Relaxed structures: Cu3Sn with Pt on 6 of 30 Cu sites and Pb on 2 of 10 Sn sites

The cell and atoms relaxed within their starting symmetry. The learned potential PET-MAD chose the sites of any additives.

The crystal (Cu24Pb2Pt6Sn8), relaxed in r2SCAN:
{"group": "Pm", "cell": {"a": 5.503, "b": 4.356, "c": 24.924, "beta": 95.91}, "sites": [["Cu", "1a", 0.0656, 0, 0.633], ["Cu", "1a", 0.1658, 0, 0.8221], ["Cu", "1a", 0.5589, 0, 0.6315], ["Cu", "1a", 0.5607, 0, 0.1418], ["Cu", "1a", 0.655, 0, 0.8202], ["Cu", "1a", 0.6609, 0, 0.3422], ["Cu", "1a", 0.7565, 0, 0.544], ["Cu", "1a", 0.7727, 0, 0.0313], ["Cu", "1a", 0.8688, 0, 0.2311], ["Cu", "1a", 0.8709, 0, 0.7353], ["Cu", "1a", 0.9718, 0, 0.4306], ["Cu", "1a", 0.9803, 0, 0.9483], ["Cu", "1b", 0.0147, 0.5, 0.0623], ["Cu", "1b", 0.1173, 0.5, 0.2605], ["Cu", "1b", 0.1213, 0.5, 0.7622], ["Cu", "1b", 0.2155, 0.5, 0.4602], ["Cu", "1b", 0.216, 0.5, 0.9737], ["Cu", "1b", 0.3283, 0.5, 0.6592], ["Cu", "1b", 0.345, 0.5, 0.1725], ["Cu", "1b", 0.4201, 0.5, 0.8449], ["Cu", "1b", 0.4434, 0.5, 0.3727], ["Cu", "1b", 0.541, 0.5, 0.5731], ["Cu", "1b", 0.6416, 0.5, 0.7626], ["Cu", "1b", 0.752, 0.5, 0.9739], ["Pb", "1a", 0.4674, 0, 0.9248], ["Pb", "1b", 0.9327, 0.5, 0.8696], ["Pt", "1a", 0.2689, 0, 0.0398], ["Pt", "1a", 0.3715, 0, 0.2377], ["Pt", "1a", 0.4719, 0, 0.437], ["Pt", "1b", 0.0346, 0.5, 0.5651], ["Pt", "1b", 0.8359, 0.5, 0.1662], ["Pt", "1b", 0.9362, 0.5, 0.3652], ["Sn", "1a", 0.0753, 0, 0.1356], ["Sn", "1a", 0.1749, 0, 0.3339], ["Sn", "1a", 0.2709, 0, 0.5332], ["Sn", "1a", 0.3645, 0, 0.7275], ["Sn", "1b", 0.5387, 0.5, 0.0696], ["Sn", "1b", 0.6401, 0.5, 0.2698], ["Sn", "1b", 0.7395, 0.5, 0.4697], ["Sn", "1b", 0.8331, 0.5, 0.666]]}
